Relaxed point defects in InSe (P63/mmc)

Each is one defect in a periodic cell, named by the atoms that it adds and removes. Nearby atoms may have rearranged, and its site needn't be the most stable one. Unless it was free, the lattice is the bulk crystal's, which may come from another functional.

Pt in place of one In atom (In27PtSe28, charge +1), relaxed in r2SCAN+rVV10:
56
Lattice="-8.0333 6.9571 0 -10.0416 -3.4785 0 -2.0083 3.4785 16.9305" pbc="T T T"
Se -14.122 1.23 1.513
Se -6.024 1.164 1.507
Se -11.959 4.602 1.505
Se -8.047 4.655 1.548
Se -10.068 0.89 1.744
Se -7.877 -2.164 1.766
Se -2.183 1.323 1.818
Pt -10.043 -1.42 2.466
In -12.112 2.296 2.84
In -8.008 2.287 2.819
In -5.771 -1.075 2.911
In -16.101 2.332 2.877
In -4.261 2.485 2.943
In -10.027 5.766 2.884
In -10.048 -1.188 5.128
In -7.977 2.338 5.609
In -12.116 2.355 5.622
In -4.114 2.395 5.704
In -10.055 5.74 5.659
In -13.958 5.841 5.673
In -6.031 5.763 5.653
Se -10.054 1.023 6.584
Se -1.939 1.236 6.629
Se -16.158 4.734 6.63
Se -8.043 4.622 6.938
Se -14.078 1.215 6.986
Se -6.045 1.16 6.991
Se -12.035 4.613 6.988
Se -12.026 2.306 10.035
Se -18.068 5.792 10.036
Se -6.026 5.807 10.048
Se -8.037 2.315 10.058
Se -4 2.309 10.055
Se -14.061 5.786 10.054
Se -10.038 5.809 10.055
In -10.041 1.141 11.328
In -14.054 1.166 11.3
In -6.024 1.153 11.315
In -16.077 4.642 11.335
In -12.048 4.625 11.306
In -8.036 4.641 11.317
In -10.026 8.125 11.334
In -10.045 1.152 14.114
In -16.067 4.637 14.123
In -12.05 4.611 14.097
In -8.034 4.637 14.113
In -4.014 4.646 14.09
In -14.048 8.107 14.109
In -10.039 8.118 14.128
Se -12.048 2.302 15.392
Se -8.024 2.31 15.373
Se -18.07 5.797 15.399
Se -14.034 5.785 15.382
Se -10.052 5.782 15.384
Se -6.017 5.789 15.38
Se -12.046 9.291 15.376

Pt in place of one In atom (In27PtSe28, charge -1), relaxed in r2SCAN+rVV10:
56
Lattice="-8.0333 6.9571 0 -10.0416 -3.4785 0 -2.0083 3.4785 16.9305" pbc="T T T"
Se -6.06 1.21 1.534
Se -12.083 4.611 1.517
Se -8.067 -2.342 1.581
Se -14.019 1.105 1.565
Se -8.036 4.643 1.558
Se -1.982 1.046 1.854
Se -9.997 1.202 1.936
Pt -10.077 -1.12 2.548
In -6.075 -1.145 2.732
In -16.051 2.327 2.784
In -4.027 2.281 2.865
In -12.123 2.352 2.897
In -7.925 2.407 2.94
In -10.086 5.634 2.889
In -10.218 -1.017 5.103
In -14.097 5.882 5.515
In -4.138 2.397 5.63
In -6.105 5.838 5.567
In -12.194 2.425 5.662
In -8.024 2.409 5.703
In -10.119 5.759 5.659
Se -16.273 4.805 6.572
Se -10.126 1.143 6.707
Se -1.997 1.251 6.676
Se -14.18 1.228 6.952
Se -6.062 1.157 6.962
Se -12.184 4.724 6.966
Se -8.074 4.721 6.984
Se -12.014 2.297 10.052
Se -8.02 2.304 10.074
Se -3.984 2.3 10.069
Se -18.051 5.785 10.058
Se -14.049 5.78 10.072
Se -10.024 5.79 10.062
Se -6.003 5.793 10.073
In -6.007 1.146 11.338
In -14.032 1.151 11.331
In -12.033 4.619 11.326
In -8.018 4.632 11.34
In -10.012 8.104 11.346
In -10.027 1.136 11.351
In -16.058 4.63 11.354
In -10.029 1.142 14.14
In -16.035 4.614 14.137
In -12.027 4.613 14.113
In -8.009 4.621 14.127
In -3.985 4.622 14.12
In -14.027 8.093 14.125
In -10.02 8.092 14.131
Se -12.031 2.308 15.41
Se -8.001 2.299 15.384
Se -18.046 5.771 15.394
Se -14.018 5.772 15.395
Se -10.02 5.768 15.394
Se -5.989 5.768 15.397
Se -12.021 9.264 15.393

Pt in place of one In atom (In27PtSe28, charge -3), loosely relaxed in r2SCAN+rVV10:
56
Lattice="-8.0333 6.9571 0 -10.0416 -3.4785 0 -2.0083 3.4785 16.9305" pbc="T T T"
Se -10.027 1.234 0.88
Se -6.046 1.001 1.619
Se -14.116 1.159 1.667
Se -1.867 1.23 1.715
Se -12.038 4.345 1.734
Se -8.327 -2.172 1.8
Se -8.064 4.4 1.768
In -6.044 -1.375 2.813
Pt -10.106 -0.43 2.831
In -4.018 2.229 2.803
In -16.19 2.365 2.845
In -10.066 5.778 2.781
In -11.808 1.714 2.916
In -8.316 1.704 2.878
In -10.098 -0.995 5.352
In -8.111 2.316 5.631
In -4.04 2.348 5.597
In -16.101 2.373 5.629
In -14.083 5.797 5.604
In -10.087 5.844 5.588
In -12.024 2.369 5.66
Se -1.999 1.222 6.843
Se -16.167 4.724 6.844
Se -14.105 1.185 6.922
Se -6.041 1.172 6.9
Se -8.083 4.667 6.906
Se -10.067 1.176 7.035
Se -12.076 4.701 6.97
Se -8.001 2.348 10.01
Se -3.983 2.343 9.995
Se -12.022 2.362 10.042
Se -18.045 5.821 10.006
Se -6.007 5.831 9.989
Se -14.031 5.814 10.059
Se -10.027 5.827 10.057
In -14.05 1.186 11.278
In -10.011 1.18 11.282
In -5.993 1.204 11.288
In -16.064 4.652 11.301
In -7.996 4.664 11.29
In -10.017 8.168 11.3
In -12.029 4.664 11.352
In -10.011 1.158 14.076
In -16.051 4.645 14.095
In -3.961 4.62 14.079
In -7.965 4.658 14.082
In -14.028 8.142 14.079
In -10.003 8.15 14.092
In -12.009 4.64 14.151
Se -14.045 5.824 15.343
Se -9.962 5.827 15.341
Se -12.004 2.295 15.368
Se -7.999 2.332 15.351
Se -18.041 5.815 15.386
Se -5.955 5.801 15.366
Se -12.02 9.275 15.385

Pt in place of one In atom (In27PtSe28, charge -2, atomic moments summing to 0.7 μB), loosely relaxed in r2SCAN+rVV10:
56
Lattice="-8.0333 6.9571 0 -10.0416 -3.4785 0 -2.0083 3.4785 16.9305" pbc="T T T"
Se -10.068 1.336 0.989
Se -6.039 1.011 1.574
Se -14.134 1.176 1.631
Se -12.059 4.39 1.735
Se -8.049 4.432 1.75
Se -1.868 1.257 1.77
Se -8.325 -2.154 1.892
In -6.03 -1.318 2.849
Pt -10.078 -0.422 2.769
In -4.05 2.255 2.791
In -10.057 5.784 2.789
In -11.885 1.811 2.897
In -8.243 1.789 2.864
In -16.176 2.347 2.877
In -10.073 -1.046 5.296
In -8.081 2.283 5.628
In -4.061 2.333 5.581
In -14.064 5.794 5.623
In -10.076 5.808 5.579
In -6.046 5.817 5.646
In -12.026 2.295 5.665
Se -1.982 1.217 6.77
Se -16.174 4.713 6.803
Se -14.093 1.155 6.926
Se -6.032 1.156 6.918
Se -12.064 4.635 6.929
Se -8.077 4.626 6.89
Se -10.05 1.118 6.97
Se -12.022 2.343 10.04
Se -8.006 2.342 10.028
Se -3.983 2.333 10.023
Se -18.052 5.811 10.019
Se -14.038 5.813 10.049
Se -10.014 5.824 10.048
Se -5.997 5.819 10.016
In -14.04 1.177 11.295
In -10.013 1.171 11.291
In -6 1.189 11.301
In -16.062 4.65 11.306
In -12.027 4.66 11.317
In -7.999 4.659 11.306
In -10.016 8.15 11.315
In -10.009 1.167 14.081
In -12.013 4.644 14.106
In -3.982 4.641 14.09
In -16.06 4.652 14.096
In -7.977 4.652 14.096
In -14.031 8.148 14.09
In -10.017 8.153 14.107
Se -14.039 5.818 15.331
Se -9.983 5.819 15.343
Se -12.009 2.313 15.357
Se -8.005 2.328 15.368
Se -18.048 5.823 15.388
Se -5.972 5.811 15.375
Se -12.027 9.295 15.391

Pt in place of one In atom (In27PtSe28, atomic moments summing to 0.7 μB), relaxed in r2SCAN+rVV10:
56
Lattice="-8.0333 6.9571 0 -10.0416 -3.4785 0 -2.0083 3.4785 16.9305" pbc="T T T"
Se -14.103 1.206 1.528
Se -6.049 1.186 1.53
Se -11.99 4.626 1.522
Se -8.04 4.688 1.557
Se -7.885 -2.201 1.787
Se -10.076 0.964 1.788
Se -2.18 1.256 1.826
Pt -10.052 -1.429 2.517
In -12.099 2.319 2.826
In -8.046 2.326 2.806
In -5.816 -1.065 2.9
In -16.078 2.35 2.866
In -4.222 2.46 2.922
In -10.036 5.78 2.877
In -10.049 -1.213 5.128
In -7.982 2.348 5.59
In -12.121 2.355 5.604
In -10.055 5.73 5.648
In -6.031 5.753 5.639
In -4.102 2.385 5.683
In -13.968 5.84 5.663
Se -10.055 1.023 6.578
Se -1.945 1.22 6.649
Se -16.151 4.719 6.649
Se -8.042 4.622 6.948
Se -14.075 1.203 6.981
Se -6.047 1.166 6.977
Se -12.043 4.613 6.985
Se -12.025 2.309 10.041
Se -18.066 5.793 10.033
Se -10.037 5.806 10.05
Se -6.022 5.805 10.046
Se -8.037 2.312 10.051
Se -4.001 2.307 10.05
Se -14.058 5.786 10.056
In -10.037 1.141 11.329
In -14.051 1.161 11.302
In -6.025 1.155 11.318
In -16.075 4.64 11.332
In -12.043 4.629 11.316
In -8.035 4.638 11.316
In -10.026 8.122 11.332
In -10.04 1.157 14.114
In -16.06 4.632 14.118
In -12.042 4.619 14.107
In -8.031 4.635 14.105
In -4.008 4.639 14.092
In -14.05 8.11 14.108
In -10.038 8.114 14.12
Se -12.045 2.305 15.392
Se -8.022 2.314 15.376
Se -18.065 5.796 15.385
Se -14.038 5.788 15.379
Se -10.037 5.787 15.382
Se -6.012 5.785 15.375
Se -12.043 9.284 15.375
